Relaxed crystal structures

ScSe3 (Cmcm), relaxed in rev-vdW-DF2:
{"group": "Cmcm", "cell": {"a": 3.81, "b": 23.283, "c": 3.815}, "sites": [["Sc", "4c", 0, 0.1716, 0.25], ["Se", "4c", 0, 0.2931, 0.25], ["Se", "4c", 0, 0.5751, 0.25], ["Se", "4c", 0, 0.9251, 0.25]]}

TiSe3 (P21/m), relaxed in rev-vdW-DF2:
{"group": "P2_1/m", "cell": {"a": 5.29, "b": 3.522, "c": 9.208, "beta": 96.51}, "sites": [["Ti", "2e", 0.2815, 0.25, 0.6603], ["Se", "2e", 0.7608, 0.25, 0.5511], ["Se", "2e", 0.4577, 0.25, 0.1752], ["Se", "2e", 0.9087, 0.25, 0.1705]]}

TiSe3 (P21/m), relaxed in r2SCAN:
{"group": "P2_1/m", "cell": {"a": 5.379, "b": 3.566, "c": 9.528, "beta": 97.79}, "sites": [["Ti", "2e", 0.2854, 0.25, 0.6515], ["Se", "2e", 0.7622, 0.25, 0.548], ["Se", "2e", 0.4581, 0.25, 0.1859], ["Se", "2e", 0.8873, 0.25, 0.1822]]}

TaSe3 (P21/m), relaxed in rev-vdW-DF2:
{"group": "P2_1/m", "cell": {"a": 5.359, "b": 3.47, "c": 9.281, "beta": 97.77}, "sites": [["Ta", "2e", 0.2897, 0.25, 0.6692], ["Se", "2e", 0.7613, 0.25, 0.5483], ["Se", "2e", 0.4267, 0.25, 0.1691], ["Se", "2e", 0.9181, 0.25, 0.1684]]}

HfSe3 (Pbcn), relaxed in rev-vdW-DF2:
{"group": "Pbcn", "cell": {"a": 9.137, "b": 19.312, "c": 6.577}, "sites": [["Hf", "4c", 0, 0.0773, 0.25], ["Hf", "8d", 0.3333, 0.0768, 0.5825], ["Se", "4c", 0, 0.5257, 0.25], ["Se", "8d", 0.1665, 0.0255, 0.9162], ["Se", "8d", 0.0883, 0.159, 0.5648], ["Se", "8d", 0.4216, 0.1586, 0.8969], ["Se", "8d", 0.7557, 0.1615, 0.2294]]}

TiSe3 (Pcca), relaxed in rev-vdW-DF2:
{"group": "Pcca", "cell": {"a": 6.453, "b": 8.678, "c": 18.87}, "sites": [["Ti", "4d", 0.25, 0, 0.0778], ["Ti", "8f", 0.5825, 0.3336, 0.0778], ["Se", "4e", 0.25, 0.5, 0.0234], ["Se", "8f", 0.916, 0.1671, 0.0232], ["Se", "8f", 0.5611, 0.0809, 0.1571], ["Se", "8f", 0.8935, 0.4142, 0.1582], ["Se", "8f", 0.2268, 0.7485, 0.1604]]}

ScSe3 (P4/ncc), relaxed in rev-vdW-DF2:
{"group": "P4/ncc", "origin": 2, "cell": {"a": 8.528, "c": 23.62}, "sites": [["Sc", "4c", 0.25, 0.25, 0.0772], ["Sc", "16g", 0.6501, 0.05, 0.0771], ["Se", "4c", 0.25, 0.25, 0.9575], ["Se", "16g", 0.65, 0.0499, 0.9575], ["Se", "8e", 0.75, 0.25, 0.1718], ["Se", "16g", 0.4502, 0.1501, 0.1726], ["Se", "16g", 0.6501, 0.5498, 0.1726]]}

ScSe3 (P21/m), relaxed in rev-vdW-DF2:
{"group": "P2_1/m", "cell": {"a": 5.427, "b": 3.577, "c": 9.644, "beta": 98.02}, "sites": [["Sc", "2e", 0.285, 0.25, 0.6503], ["Se", "2e", 0.7712, 0.25, 0.5615], ["Se", "2e", 0.4318, 0.25, 0.1806], ["Se", "2e", 0.8476, 0.25, 0.1392]]}

ScSe3 (P-31m), relaxed in rev-vdW-DF2:
{"group": "P-31m", "cell": {"a": 7.73, "c": 5.099}, "sites": [["Sc", "2c", "1/3", "2/3", 0], ["Se", "6k", 0.44, 0, 0.2775]]}
